Relaxed structures: P-62m TaN(10-11) on F-43m BeSe(110)

2 cells of TaN(10-11) on 3 of BeSe(110), with [1-210] along [001]; the film is strained by +2.1% and −0.7% in the plane and −0.2% along its normal. The learned potential PET-MAD placed the film on the substrate, for up to three pairs of terminations. DFT then relaxed up to 6 Å on each side of the interface, with the rest of the substrate held and the rest of the film rigid, and the same atoms of each slab alone.

The interface (30 Be, 30 N, 30 Se and 30 Ta atoms), relaxed in r2SCAN+rVV10:
120
Lattice="0 5.1555 0 -10.9365 0 0 0 0 43.2" pbc="T T F"
Se -10.934 1.208 6.733
Se -7.289 1.208 6.733
Se -3.643 1.208 6.733
Be -9.112 2.209 7.281
Be -5.466 2.209 7.281
Be -1.821 2.209 7.281
Be -10.934 0.011 8.611
Be -7.288 0.011 8.611
Be -3.643 0.011 8.611
Se -9.112 3.871 8.673
Se -5.467 3.871 8.673
Se -1.821 3.871 8.673
Se -7.29 1.28 10.48
Se -3.645 1.28 10.48
Se 0.001 1.28 10.48
Be -9.112 2.573 10.502
Be -5.467 2.573 10.502
Be -1.821 2.573 10.502
Be -7.291 0 12.301
Be -3.646 0 12.301
Be 0 0 12.301
Se -9.114 3.867 12.301
Se -5.468 3.867 12.301
Se -1.823 3.867 12.301
Se -7.291 1.289 14.124
Se -3.646 1.289 14.124
Se 0 1.289 14.124
Be -9.114 2.578 14.124
Be -5.468 2.578 14.124
Be -1.823 2.578 14.124
Be -7.291 0 15.947
Be -3.646 0 15.947
Be 0 0 15.947
Se -9.114 3.867 15.947
Se -5.468 3.867 15.947
Se -1.823 3.867 15.947
Se -7.291 1.289 17.77
Se -3.646 1.289 17.77
Se 0 1.289 17.77
Be -9.114 2.578 17.77
Be -5.468 2.578 17.77
Be -1.823 2.578 17.77
Se -1.813 3.85 19.55
Be -7.319 0.004 19.641
Se -9.123 3.856 19.603
Se -5.472 3.915 19.558
Be -3.619 5.124 19.55
Be -10.935 5.155 19.622
Be -5.446 2.444 21.099
Be -1.845 2.444 21.262
Se -3.672 1.239 21.352
Be -9.229 2.559 21.446
Se -0.046 1.194 21.488
Se -7.281 1.403 21.498
Se -2.04 3.62 23.034
Se -9.125 3.895 23.132
Be -3.439 0.054 23.26
Be -0.236 4.808 23.351
Be -6.459 1.104 23.549
Se -5.423 4.377 23.678
N -6.25 1.898 24.94
N -0.511 4.88 24.988
Ta -4.398 1.054 25.466
Ta -9.834 3.779 25.552
Ta -2.138 3.775 25.784
N -2.272 1.779 25.904
Ta -7.711 1.073 26.029
N -7.762 4.253 25.975
Ta -5.739 3.605 26.232
Ta -0.261 1.238 26.295
N -3.758 4.652 26.729
N -9.257 2.161 26.863
N -4.621 2.122 27.354
N -10.075 4.768 27.397
Ta -2.767 1.162 27.861
Ta -8.22 3.729 27.942
Ta -6.129 1.13 28.317
N -0.691 1.729 28.327
Ta -0.667 3.766 28.317
N -6.121 4.25 28.303
Ta -9.534 1.158 28.733
Ta -4.053 3.718 28.674
N -7.646 2.143 29.281
N -2.194 4.731 29.251
N -3.03 2.155 29.785
N -8.482 4.737 29.81
Ta -1.165 1.147 30.333
Ta -6.612 3.715 30.338
Ta -4.526 1.157 30.737
N -10.023 1.711 30.741
Ta -9.994 3.735 30.737
N -4.554 4.288 30.741
Ta -7.913 1.147 31.151
Ta -2.445 3.725 31.151
N -6.035 2.139 31.69
N -0.567 4.716 31.69
N -1.417 2.143 32.228
N -6.885 4.721 32.228
Ta -10.492 1.149 32.784
Ta -5.024 3.726 32.784
Ta -2.902 1.145 33.193
N -8.4 1.696 33.175
Ta -8.37 3.723 33.193
N -2.931 4.274 33.175
Ta -6.315 1.141 33.584
Ta -0.847 3.719 33.584
N -4.449 2.14 34.106
N -9.917 4.717 34.106
N -10.786 2.107 34.693
N -5.318 4.684 34.693
Ta -8.765 1.171 35.204
Ta -3.297 3.748 35.204
Ta -1.468 1.155 35.587
Ta -6.936 3.732 35.587
N -6.714 1.747 35.676
N -1.246 4.325 35.676
Ta -4.611 1.176 35.87
Ta -10.079 3.753 35.87
N -2.973 2.115 36.473
N -8.441 4.693 36.473

The strained slab of P-62m TaN(10-11) alone (30 N and 30 Ta atoms), relaxed in r2SCAN+rVV10:
60
Lattice="0 5.1555 0 -10.9365 0 0 0 0 25.6" pbc="T T F"
N -6.12 2.104 7.098
N -0.652 4.682 7.098
Ta -4.482 1.159 7.653
Ta -9.951 3.737 7.653
N -2.336 1.72 7.921
N -7.804 4.298 7.921
Ta -7.629 1.139 7.981
Ta -2.16 3.717 7.981
Ta -0.276 1.165 8.312
Ta -5.744 3.743 8.312
N -9.224 2.11 8.891
N -3.756 4.688 8.891
N -4.635 2.132 9.44
N -10.103 4.71 9.44
Ta -2.762 1.127 9.954
Ta -8.23 3.705 9.954
Ta -6.149 1.124 10.38
N -0.674 1.671 10.371
Ta -0.681 3.702 10.38
N -6.142 4.249 10.371
Ta -9.532 1.128 10.765
Ta -4.064 3.706 10.765
N -7.666 2.128 11.328
N -2.198 4.705 11.328
N -3.028 2.133 11.851
N -8.497 4.711 11.851
Ta -1.163 1.12 12.391
Ta -6.631 3.697 12.391
Ta -4.532 1.133 12.795
N -10.029 1.687 12.799
Ta -10 3.711 12.795
N -4.56 4.265 12.799
Ta -7.919 1.124 13.209
Ta -2.451 3.702 13.209
N -6.042 2.115 13.748
N -0.573 4.693 13.748
N -1.423 2.12 14.286
N -6.891 4.698 14.286
Ta -10.498 1.125 14.842
Ta -5.03 3.703 14.842
N -8.406 1.673 15.233
N -2.938 4.251 15.233
Ta -2.908 1.122 15.251
Ta -8.377 3.699 15.251
Ta -6.321 1.118 15.643
Ta -0.853 3.696 15.643
N -4.455 2.116 16.164
N -9.923 4.694 16.164
N -10.792 2.083 16.751
N -5.324 4.661 16.751
Ta -8.771 1.147 17.262
Ta -3.303 3.725 17.262
Ta -1.474 1.131 17.645
Ta -6.942 3.709 17.645
N -6.72 1.724 17.734
N -1.252 4.302 17.734
Ta -4.617 1.152 17.928
Ta -10.085 3.73 17.928
N -2.979 2.092 18.531
N -8.447 4.67 18.531
